Relaxed structures: R32 Ni3Se2(10-11) on Fm-3m Cu(111)

5 cells of Ni3Se2(10-11) on 15 of Cu(111), with [2-1-1-3] along [3-41]; the film is strained by −1.3% and −4.5% in the plane and +3.0% along its normal. The learned potential PET-MAD placed the film on the substrate, for up to three pairs of terminations. DFT then relaxed up to 6 Å on each side of the interface, with the rest of the substrate held and the rest of the film rigid, and the same atoms of each slab alone.

The interface (90 Cu, 45 Ni and 30 Se atoms), relaxed in r2SCAN+rVV10:
165
Lattice="-2.5239 8.7432 0 -8.8338 -2.1858 0 0 0 38.4" pbc="T T F"
Cu -7.571 -1.462 7.544
Cu -8.833 0.724 7.544
Cu -6.309 0.724 7.544
Cu -3.785 0.724 7.544
Cu -1.261 0.724 7.544
Cu -10.095 2.909 7.544
Cu -7.571 2.909 7.544
Cu -5.047 2.909 7.544
Cu -2.523 2.909 7.544
Cu -8.833 5.095 7.544
Cu -6.309 5.095 7.544
Cu -3.785 5.095 7.544
Cu -7.571 7.281 7.544
Cu -5.047 7.281 7.544
Cu -2.523 7.281 7.544
Cu -8.834 -0.734 9.572
Cu -6.31 -0.734 9.572
Cu -3.786 -0.734 9.572
Cu -7.572 1.452 9.572
Cu -5.048 1.452 9.572
Cu -2.524 1.452 9.572
Cu -8.834 3.638 9.572
Cu -6.31 3.638 9.572
Cu -3.786 3.638 9.572
Cu -1.262 3.638 9.572
Cu -10.096 5.823 9.572
Cu -7.572 5.824 9.572
Cu -5.048 5.824 9.572
Cu -2.524 5.824 9.572
Cu -3.786 8.009 9.572
Cu -8.829 -2.184 11.604
Cu -7.567 0.002 11.604
Cu -5.043 0.002 11.604
Cu -2.519 0.002 11.604
Cu -8.829 2.188 11.604
Cu -6.305 2.188 11.604
Cu -3.781 2.188 11.604
Cu -1.257 2.188 11.604
Cu -10.091 4.374 11.604
Cu -7.567 4.374 11.604
Cu -5.043 4.374 11.604
Cu -2.519 4.374 11.604
Cu -8.829 6.559 11.604
Cu -6.305 6.559 11.604
Cu -3.781 6.559 11.604
Cu -7.57 -1.455 13.639
Cu -8.821 5.093 13.648
Cu -7.564 7.272 13.643
Cu -5.039 7.279 13.638
Cu -2.515 7.272 13.648
Cu -8.827 0.734 13.664
Cu -6.296 0.729 13.652
Cu -3.779 0.735 13.653
Cu -1.255 0.724 13.653
Cu -10.083 2.909 13.675
Cu -7.554 2.916 13.658
Cu -5.037 2.913 13.669
Cu -2.507 2.918 13.659
Cu -6.295 5.091 13.666
Cu -3.771 5.097 13.659
Cu -8.836 -0.718 15.7
Cu -6.304 -0.741 15.667
Cu -3.782 -0.734 15.662
Cu -7.537 1.46 15.698
Cu -5.04 1.455 15.732
Cu -2.507 1.468 15.701
Cu -8.804 3.639 15.714
Cu -6.298 3.63 15.746
Cu -3.756 3.644 15.709
Cu -10.083 5.827 15.664
Cu -7.555 5.8 15.701
Cu -5.025 5.838 15.705
Cu -2.517 5.814 15.73
Cu -3.776 7.99 15.671
Cu -1.252 3.635 15.755
Cu -8.832 -2.173 17.653
Cu -5.006 -0.051 17.702
Cu -7.563 -0.017 17.695
Cu -2.522 -0.018 17.659
Cu -8.783 2.14 17.728
Cu -3.801 2.179 17.748
Cu -10.074 4.378 17.7
Cu -5.019 4.374 17.702
Cu -8.824 6.532 17.696
Cu -6.313 6.579 17.708
Cu -7.552 4.391 17.832
Cu -2.498 4.412 17.83
Cu -3.749 6.56 17.817
Cu -6.277 2.187 17.875
Cu -1.233 2.154 17.876
Se -5.474 5.715 19.85
Se -5.808 0.123 19.923
Ni -7.962 0.975 19.926
Se -2.712 2.714 19.896
Se -8.637 3.197 19.902
Ni -4.93 3.443 19.939
Ni -7.644 6.649 19.897
Ni -2.001 0.528 19.958
Ni -1.999 6.07 19.966
Se -2.429 8.32 19.96
Ni -4.216 1.338 21.048
Ni -7.024 4.411 20.976
Ni -4.011 7.017 21.04
Ni -7.254 -1.266 21.052
Ni -1.228 3.966 21.094
Ni -5.083 -0.714 22.131
Ni -7.877 2.363 22.122
Ni -4.87 4.954 22.128
Se -8.378 5.881 22.143
Se -2.842 -0.248 22.16
Se -8.641 0.201 22.178
Ni -2.046 1.893 22.155
Se -5.633 2.806 22.163
Ni -10.638 5.384 22.151
Se -2.629 5.424 22.211
Se -5.774 0.13 24.21
Se -2.749 2.75 24.214
Se -8.554 3.199 24.208
Se -5.528 5.815 24.212
Se -2.493 8.44 24.213
Ni -2.146 0.511 24.302
Ni -7.946 0.964 24.303
Ni -4.926 3.576 24.297
Ni -1.893 6.203 24.31
Ni -7.7 6.636 24.294
Ni -7.277 -1.225 25.358
Ni -4.248 1.398 25.358
Ni -1.219 4.021 25.358
Ni -7.024 4.458 25.358
Ni -3.996 7.081 25.358
Ni -5.107 -0.664 26.431
Ni -2.079 1.959 26.431
Ni -7.884 2.396 26.431
Ni -4.855 5.019 26.431
Ni -10.66 5.456 26.431
Se -2.862 -0.203 26.469
Se -8.667 0.234 26.469
Se -5.638 2.857 26.469
Se -2.609 5.48 26.469
Se -8.414 5.917 26.469
Se -5.747 0.205 28.513
Se -2.718 2.828 28.513
Se -8.523 3.265 28.513
Se -5.495 5.888 28.513
Se -2.466 8.511 28.513
Ni -2.165 0.514 28.571
Ni -7.97 0.951 28.571
Ni -4.941 3.574 28.571
Ni -1.912 6.197 28.571
Ni -7.717 6.634 28.571
Ni -7.226 -1.142 29.691
Ni -4.197 1.481 29.691
Ni -10.002 1.918 29.691
Ni -6.973 4.541 29.691
Ni -3.945 7.164 29.691
Ni -4.931 -0.644 30.544
Ni -1.903 1.979 30.544
Ni -7.708 2.416 30.544
Ni -4.679 5.039 30.544
Ni -10.484 5.476 30.544
Se -2.769 -0.082 30.9
Se -8.574 0.355 30.9
Se -5.545 2.978 30.9
Se -2.517 5.601 30.9
Se -8.322 6.038 30.9

The strained slab of R32 Ni3Se2(10-11) alone (45 Ni and 30 Se atoms), relaxed in r2SCAN+rVV10:
75
Lattice="-2.5239 8.7432 0 -8.8338 -2.1858 0 0 0 25.6" pbc="T T F"
Se -5.73 -0.032 7.266
Se -2.701 2.59 7.266
Se -8.507 3.028 7.266
Se -5.477 5.651 7.266
Se -2.449 8.274 7.266
Ni -2.013 0.437 7.598
Ni -7.817 0.875 7.599
Ni -4.789 3.498 7.599
Ni -10.595 3.934 7.598
Ni -7.565 6.558 7.599
Ni -7.265 -1.34 8.484
Ni -4.237 1.283 8.484
Ni -1.208 3.906 8.484
Ni -7.013 4.343 8.484
Ni -3.984 6.966 8.484
Ni -5.129 -0.729 9.592
Se -2.866 -0.302 9.648
Se -8.671 0.136 9.647
Ni -2.1 1.893 9.592
Ni -7.905 2.331 9.592
Se -5.642 2.758 9.648
Ni -4.876 4.954 9.592
Ni -10.681 5.391 9.592
Se -2.613 5.381 9.648
Se -8.418 5.819 9.647
Se -5.784 0.103 11.676
Se -2.755 2.726 11.676
Se -8.56 3.163 11.676
Se -5.532 5.786 11.676
Se -2.503 8.409 11.676
Ni -2.155 0.493 11.754
Ni -7.96 0.93 11.754
Ni -4.931 3.553 11.754
Ni -1.902 6.176 11.754
Ni -7.707 6.613 11.754
Ni -7.283 -1.257 12.823
Ni -4.254 1.366 12.823
Ni -1.225 3.989 12.823
Ni -7.03 4.427 12.823
Ni -4.001 7.049 12.823
Ni -5.113 -0.695 13.896
Se -2.867 -0.234 13.933
Se -8.672 0.203 13.933
Ni -2.084 1.928 13.896
Ni -7.889 2.365 13.896
Se -5.644 2.826 13.933
Ni -4.861 4.988 13.896
Ni -10.666 5.425 13.896
Se -2.615 5.449 13.933
Se -8.42 5.886 13.933
Se -5.753 0.174 15.978
Ni -2.17 0.483 16.035
Ni -7.975 0.92 16.035
Se -2.724 2.796 15.978
Se -8.529 3.234 15.978
Ni -4.947 3.543 16.035
Se -5.5 5.857 15.978
Ni -1.918 6.166 16.035
Ni -7.723 6.603 16.035
Se -2.471 8.48 15.978
Ni -7.231 -1.173 17.155
Ni -4.202 1.45 17.155
Ni -10.008 1.887 17.155
Ni -6.979 4.51 17.155
Ni -3.95 7.133 17.155
Ni -4.937 -0.675 18.009
Ni -1.908 1.947 18.009
Ni -7.713 2.385 18.009
Ni -4.684 5.008 18.009
Ni -10.489 5.445 18.009
Se -2.775 -0.113 18.364
Se -8.58 0.324 18.364
Se -5.551 2.947 18.364
Se -2.522 5.57 18.364
Se -8.327 6.007 18.364
